Relaxed structures: V2Re7

In V2Re7, every V atom was replaced by Nb or Ta. Each began in the structure of V2Re7, and the atoms and the lattice relaxed within its symmetry.

V2Re7 (P-3m1), relaxed in TM (VASP):
{"group": "P-3m1", "cell": {"a": 4.323, "c": 7.943}, "sites": [["Re", "1a", 0, 0, 0], ["Re", "2c", 0, 0, 0.3281], ["Re", "2d", "1/3", "2/3", 0.5426], ["Re", "2d", "1/3", "2/3", 0.8866], ["V", "2d", "1/3", "2/3", 0.2203]]}

Nb2Re7 (P-3m1), relaxed in r2SCAN (our DFT code):
{"group": "P-3m1", "cell": {"a": 4.43, "c": 8.16}, "sites": [["Nb", "2d", "1/3", "2/3", 0.2224], ["Re", "1a", 0, 0, 0], ["Re", "2c", 0, 0, 0.331], ["Re", "2d", "1/3", "2/3", 0.5451], ["Re", "2d", "1/3", "2/3", 0.8889]]}

Nb2Re7 (P-3m1), relaxed in PBEsol (our DFT code):
{"group": "P-3m1", "cell": {"a": 4.409, "c": 8.122}, "sites": [["Nb", "2d", "1/3", "2/3", 0.2221], ["Re", "1a", 0, 0, 0], ["Re", "2c", 0, 0, 0.3314], ["Re", "2d", "1/3", "2/3", 0.5456], ["Re", "2d", "1/3", "2/3", 0.8881]]}

Nb2Re7 (P-3m1), relaxed in TM (VASP):
{"group": "P-3m1", "cell": {"a": 4.414, "c": 8.13}, "sites": [["Nb", "2d", "1/3", "2/3", 0.2221], ["Re", "1a", 0, 0, 0], ["Re", "2c", 0, 0, 0.3318], ["Re", "2d", "1/3", "2/3", 0.5462], ["Re", "2d", "1/3", "2/3", 0.8882]]}

Ta2Re7 (P-3m1), relaxed in PBEsol (our DFT code):
{"group": "P-3m1", "cell": {"a": 4.409, "c": 8.144}, "sites": [["Re", "1a", 0, 0, 0], ["Re", "2c", 0, 0, 0.3314], ["Re", "2d", "1/3", "2/3", 0.5425], ["Re", "2d", "1/3", "2/3", 0.8875], ["Ta", "2d", "1/3", "2/3", 0.2207]]}

Ta2Re7 (P-3m1), relaxed in TM (VASP):
{"group": "P-3m1", "cell": {"a": 4.413, "c": 8.15}, "sites": [["Re", "1a", 0, 0, 0], ["Re", "2c", 0, 0, 0.3317], ["Re", "2d", "1/3", "2/3", 0.5431], ["Re", "2d", "1/3", "2/3", 0.8878], ["Ta", "2d", "1/3", "2/3", 0.2208]]}

Nb2Re7 (P-3m1), held on the lattice of V2Re7, relaxed in r2SCAN (our DFT code):
{"group": "P-3m1", "cell": {"a": 4.337, "c": 7.959}, "sites": [["Nb", "2d", "1/3", "2/3", 0.2226], ["Re", "1a", 0, 0, 0], ["Re", "2c", 0, 0, 0.3313], ["Re", "2d", "1/3", "2/3", 0.5479], ["Re", "2d", "1/3", "2/3", 0.8884]]}

Nb2Re7 (P-3m1), held on the lattice of V2Re7, relaxed in PBEsol (our DFT code):
{"group": "P-3m1", "cell": {"a": 4.317, "c": 7.935}, "sites": [["Nb", "2d", "1/3", "2/3", 0.2227], ["Re", "1a", 0, 0, 0], ["Re", "2c", 0, 0, 0.3315], ["Re", "2d", "1/3", "2/3", 0.5486], ["Re", "2d", "1/3", "2/3", 0.888]]}

Nb2Re7 (P-3m1), held on the lattice of V2Re7, relaxed in TM (VASP):
{"group": "P-3m1", "cell": {"a": 4.323, "c": 7.944}, "sites": [["Nb", "2d", "1/3", "2/3", 0.2226], ["Re", "1a", 0, 0, 0], ["Re", "2c", 0, 0, 0.3319], ["Re", "2d", "1/3", "2/3", 0.5492], ["Re", "2d", "1/3", "2/3", 0.888]]}
